Relaxed structures: Fd-3m PrPt2(110) on Fd-3m Si(110)

1 cell of PrPt2(110) on 2 of Si(110), with [1-10] along [001]; the film is strained by −1.1% and −1.1% in the plane and +1.4% along its normal. The learned potential PET-MAD placed the film on the substrate, for up to three pairs of terminations. DFT then relaxed up to 6 Å on each side of the interface, with the rest of the substrate held and the rest of the film rigid, and the same atoms of each slab alone.

The interface (4 H, 10 Pr, 20 Pt and 48 Si atoms), relaxed in r2SCAN+rVV10:
82
Lattice="0 5.431 0 -7.6806 0 0 0 0 50.4" pbc="T T F"
H -7.673 2.223 6.873
H -3.832 2.223 6.873
H -5.749 4.58 6.873
H -1.909 4.58 6.873
Si -5.753 0.02 8.088
Si -1.913 0.02 8.088
Si -7.672 1.355 8.089
Si -3.832 1.355 8.089
Si -7.675 2.723 9.989
Si -3.835 2.723 9.989
Si -5.754 4.077 9.988
Si -1.914 4.077 9.988
Si -5.758 0.004 11.903
Si -1.918 0.004 11.903
Si -7.677 1.359 11.901
Si -3.836 1.359 11.901
Si -3.84 2.716 13.816
Si 0 2.716 13.816
Si -5.76 4.073 13.816
Si -1.92 4.073 13.816
Si -5.76 0 15.736
Si -1.92 0 15.736
Si -3.84 1.358 15.736
Si 0 1.358 15.736
Si -3.84 2.716 17.656
Si 0 2.716 17.656
Si -5.76 4.073 17.656
Si -1.92 4.073 17.656
Si -5.76 0 19.576
Si -1.92 0 19.576
Si -3.84 1.358 19.576
Si 0 1.358 19.576
Si -3.84 2.716 21.497
Si 0 2.716 21.497
Si -5.76 4.073 21.497
Si -1.92 4.073 21.497
Si -5.76 0 23.417
Si -1.92 0 23.417
Si -3.84 1.358 23.417
Si 0 1.358 23.417
Si -0.037 2.71 25.334
Si -3.777 2.756 25.319
Si -5.764 3.994 25.255
Si -1.888 4.156 25.42
Si -5.695 0.014 27.032
Si -3.809 1.361 27.179
Si -7.639 1.351 27.257
Si -1.943 5.361 27.487
Si -7.236 2.873 29.08
Si -5.484 4.387 29.072
Si -4.448 2.134 29.295
Si -3.004 3.945 29.856
Pr -0.453 0.194 30.31
Pt -4.695 0.296 30.804
Pt -0.939 2.911 30.938
Pr -5.81 2.915 32.18
Pt -2.841 1.607 32.343
Pt -2.849 4.3 32.261
Pt -4.738 0.211 33.63
Pt -0.821 2.978 33.634
Pr -1.557 0.264 34.658
Pt -6.541 1.626 35.02
Pr -3.673 2.971 34.98
Pt -6.557 4.319 35.042
Pt -4.649 0.249 36.356
Pt -0.807 2.962 36.358
Pt -2.731 1.608 37.75
Pt -2.727 4.324 37.749
Pr -7.544 0.251 37.752
Pr -5.594 2.964 37.753
Pt -4.67 0.248 39.151
Pt -0.786 2.964 39.151
Pr -1.686 0.247 40.485
Pr -3.781 2.963 40.482
Pt -6.574 1.603 40.605
Pt -6.565 4.318 40.605
Pt -4.97 0.252 42.32
Pt -0.514 2.966 42.291
Pt -2.736 1.608 42.964
Pt -2.737 4.323 42.964
Pr -0.089 0.251 43.532
Pr -5.403 2.97 43.523

The strained slab of Fd-3m PrPt2(110) alone (10 Pr and 20 Pt atoms), relaxed in r2SCAN+rVV10:
30
Lattice="0 5.431 0 -7.6806 0 0 0 0 26.88" pbc="T T F"
Pr -0.301 0.264 6.978
Pt -0.814 2.978 7.398
Pt -5.111 0.264 7.551
Pr -5.771 2.98 8.549
Pt -2.789 1.617 8.674
Pt -2.785 4.344 8.672
Pt -4.609 0.262 10.122
Pt -0.819 2.979 10.054
Pr -1.545 0.264 11.129
Pr -3.644 2.98 11.4
Pt -6.506 1.632 11.457
Pt -6.507 4.326 11.459
Pt -4.601 0.264 12.787
Pt -0.758 2.977 12.789
Pr -7.495 0.266 14.183
Pt -2.682 1.623 14.181
Pr -5.545 2.978 14.184
Pt -2.678 4.339 14.18
Pt -4.621 0.263 15.582
Pt -0.738 2.979 15.582
Pr -1.637 0.262 16.916
Pr -3.732 2.978 16.913
Pt -6.526 1.618 17.036
Pt -6.516 4.333 17.036
Pt -0.465 2.98 18.722
Pt -4.921 0.267 18.751
Pt -2.687 1.623 19.395
Pt -2.689 4.338 19.395
Pr -0.04 0.266 19.963
Pr -5.354 2.985 19.954

The interface (4 H, 10 Pr, 20 Pt and 48 Si atoms), relaxed in r2SCAN+rVV10:
82
Lattice="0 5.431 0 -7.6806 0 0 0 0 50.4" pbc="T T F"
H -7.673 2.223 6.638
H -3.832 2.223 6.638
H -5.749 4.58 6.638
H -1.909 4.58 6.638
Si -5.753 0.02 7.854
Si -1.913 0.02 7.854
Si -7.672 1.355 7.855
Si -3.832 1.355 7.855
Si -7.675 2.723 9.755
Si -3.835 2.723 9.755
Si -5.754 4.077 9.753
Si -1.914 4.077 9.753
Si -5.758 0.004 11.668
Si -1.918 0.004 11.668
Si -7.677 1.359 11.667
Si -3.836 1.359 11.667
Si -3.84 2.716 13.581
Si 0 2.716 13.581
Si -5.76 4.073 13.581
Si -1.92 4.073 13.581
Si -5.76 0 15.502
Si -1.92 0 15.502
Si -3.84 1.358 15.502
Si 0 1.358 15.502
Si -3.84 2.716 17.422
Si 0 2.716 17.422
Si -5.76 4.073 17.422
Si -1.92 4.073 17.422
Si -5.76 0 19.342
Si -1.92 0 19.342
Si -3.84 1.358 19.342
Si 0 1.358 19.342
Si -3.84 2.716 21.262
Si 0 2.716 21.262
Si -5.76 4.073 21.262
Si -1.92 4.073 21.262
Si -5.76 0 23.182
Si -1.92 0 23.182
Si -3.84 1.358 23.182
Si 0 1.358 23.182
Si -7.652 2.685 25.127
Si -3.881 2.744 25.095
Si -1.903 4.027 25.053
Si -5.79 4.118 25.16
Si -1.937 0.029 26.884
Si -3.861 1.339 26.968
Si -0.007 1.385 27.112
Si -5.742 5.383 27.189
Si -2.094 4.178 28.792
Si -3.737 2.407 29.036
Si -0.099 2.88 28.997
Si -5.615 3.877 29.12
Pt -2.827 0.434 30.254
Pr -7.497 0.373 30.525
Pt -4.819 1.968 31.34
Pt -4.996 4.641 31.367
Pr -1.948 3.044 31.579
Pt -6.828 3.055 32.791
Pt -3.139 0.336 32.957
Pr -6.098 0.395 33.986
Pt -1.169 1.779 34.237
Pr -4.069 3.096 34.248
Pt -1.125 4.5 34.217
Pt -3.037 0.394 35.639
Pt -6.921 3.128 35.618
Pr -0.148 0.397 36.977
Pt -4.961 1.757 36.973
Pr -2.097 3.115 36.975
Pt -4.965 4.472 36.973
Pt -3.005 0.397 38.314
Pt -6.874 3.111 38.41
Pr -4.001 3.111 39.728
Pr -6.094 0.396 39.815
Pt -1.123 1.757 39.805
Pt -1.131 4.46 39.8
Pt -3.09 0.395 41.028
Pt -7.237 3.117 41.577
Pt -5.023 1.777 42.327
Pt -5.027 4.458 42.33
Pr -2.285 3.122 42.835
Pr -7.53 0.405 43.075
Pt -2.716 0.407 43.638

The strained slab of Fd-3m PrPt2(110) alone (10 Pr and 20 Pt atoms), relaxed in r2SCAN+rVV10:
30
Lattice="0 5.431 0 -7.6806 0 0 0 0 26.88" pbc="T T F"
Pt -2.902 0.414 6.8
Pr -0.153 0.414 7.8
Pr -2.398 3.13 7.753
Pt -5.11 4.479 8.15
Pt -5.109 1.78 8.15
Pt -7.242 3.129 8.999
Pt -3.169 0.413 9.413
Pr -6.074 0.412 10.728
Pt -1.21 1.775 10.665
Pr -4.072 3.128 10.737
Pt -1.211 4.481 10.666
Pt -6.951 3.128 12.035
Pt -3.091 0.412 12.103
Pr -0.223 0.412 13.46
Pt -5.036 1.772 13.457
Pr -2.172 3.13 13.459
Pt -5.04 4.487 13.457
Pt -3.08 0.412 14.798
Pt -6.949 3.126 14.894
Pr -4.076 3.126 16.212
Pr -6.169 0.411 16.298
Pt -1.198 1.772 16.289
Pt -1.206 4.475 16.284
Pt -3.166 0.41 17.512
Pt -7.313 3.132 18.061
Pt -5.098 1.792 18.811
Pt -5.102 4.473 18.814
Pr -2.36 3.138 19.319
Pr -7.605 0.42 19.559
Pt -2.791 0.422 20.122

The interface (4 H, 10 Pr, 20 Pt and 48 Si atoms), relaxed in r2SCAN+rVV10:
82
Lattice="0 5.431 0 -7.6806 0 0 0 0 50.4" pbc="T T F"
H -7.673 2.223 6.726
H -3.832 2.223 6.726
H -5.749 4.58 6.726
H -1.909 4.58 6.726
Si -5.753 0.02 7.941
Si -1.913 0.02 7.941
Si -7.672 1.355 7.942
Si -3.832 1.355 7.942
Si -7.675 2.723 9.842
Si -3.835 2.723 9.842
Si -5.754 4.077 9.841
Si -1.914 4.077 9.841
Si -5.758 0.004 11.756
Si -1.918 0.004 11.756
Si -7.677 1.359 11.754
Si -3.836 1.359 11.754
Si -3.84 2.716 13.669
Si 0 2.716 13.669
Si -5.76 4.073 13.669
Si -1.92 4.073 13.669
Si -5.76 0 15.589
Si -1.92 0 15.589
Si -3.84 1.358 15.589
Si 0 1.358 15.589
Si -3.84 2.716 17.509
Si 0 2.716 17.509
Si -5.76 4.073 17.509
Si -1.92 4.073 17.509
Si -5.76 0 19.429
Si -1.92 0 19.429
Si -3.84 1.358 19.429
Si 0 1.358 19.429
Si -3.84 2.716 21.35
Si 0 2.716 21.35
Si -5.76 4.073 21.35
Si -1.92 4.073 21.35
Si -5.76 0 23.27
Si -1.92 0 23.27
Si -3.84 1.358 23.27
Si 0 1.358 23.27
Si -3.83 2.714 25.198
Si -0.013 2.704 25.194
Si -5.767 4.05 25.172
Si -1.916 4.085 25.211
Si -3.848 1.332 27.103
Si -0.009 1.361 27.13
Si -5.766 5.427 27.067
Si -1.93 5.415 27.168
Si -1.994 3.955 29.045
Si -5.719 4.13 28.988
Si -3.859 2.561 29.093
Si -7.645 2.7 29.074
Pr -0.187 0.156 30.83
Pt -3.082 1.741 31.206
Pt -2.851 4.507 31.254
Pr -5.788 2.807 31.526
Pt -1.121 2.786 32.711
Pt -4.811 0.099 32.753
Pr -1.887 0.11 33.965
Pt -6.819 4.234 34.04
Pt -6.795 1.497 34.062
Pr -3.867 2.847 34.159
Pt -4.929 0.141 35.504
Pt -0.992 2.86 35.499
Pr -0.105 0.14 36.834
Pt -2.973 1.497 36.833
Pr -5.836 2.852 36.836
Pt -2.969 4.213 36.832
Pt -4.889 0.136 38.227
Pt -1.051 2.853 38.225
Pt -6.813 1.494 39.588
Pt -6.809 4.21 39.588
Pr -1.911 0.138 39.716
Pr -4.041 2.854 39.717
Pt -4.931 0.135 40.958
Pt -1.015 2.853 40.952
Pt -2.971 1.5 42.294
Pt -2.972 4.215 42.297
Pr -0.351 0.149 43.185
Pr -5.594 2.863 43.196
Pt -5.08 0.147 43.589
Pt -0.863 2.863 43.581

The strained slab of Fd-3m PrPt2(110) alone (10 Pr and 20 Pt atoms), relaxed in r2SCAN+rVV10:
30
Lattice="0 5.431 0 -7.6806 0 0 0 0 25.6" pbc="T T F"
Pr -0.25 0.085 6.729
Pr -5.624 2.8 6.731
Pt -2.937 1.442 7.151
Pt -2.936 4.158 7.151
Pt -5.095 0.084 7.918
Pt -0.779 2.8 7.921
Pt -6.777 1.44 9.522
Pt -6.774 4.155 9.522
Pr -1.925 0.083 9.634
Pr -3.946 2.798 9.634
Pt -4.871 0.083 10.935
Pt -1 2.799 10.934
Pr -0.069 0.086 12.311
Pt -2.937 1.443 12.309
Pr -5.8 2.799 12.312
Pt -2.933 4.159 12.308
Pt -4.854 0.082 13.703
Pt -1.015 2.799 13.701
Pt -6.777 1.44 15.064
Pt -6.773 4.156 15.064
Pr -1.875 0.084 15.193
Pr -4.005 2.8 15.193
Pt -4.895 0.081 16.435
Pt -0.98 2.799 16.428
Pt -2.936 1.446 17.771
Pt -2.936 4.161 17.774
Pr -0.315 0.095 18.662
Pr -5.558 2.809 18.672
Pt -5.044 0.093 19.065
Pt -0.827 2.809 19.058
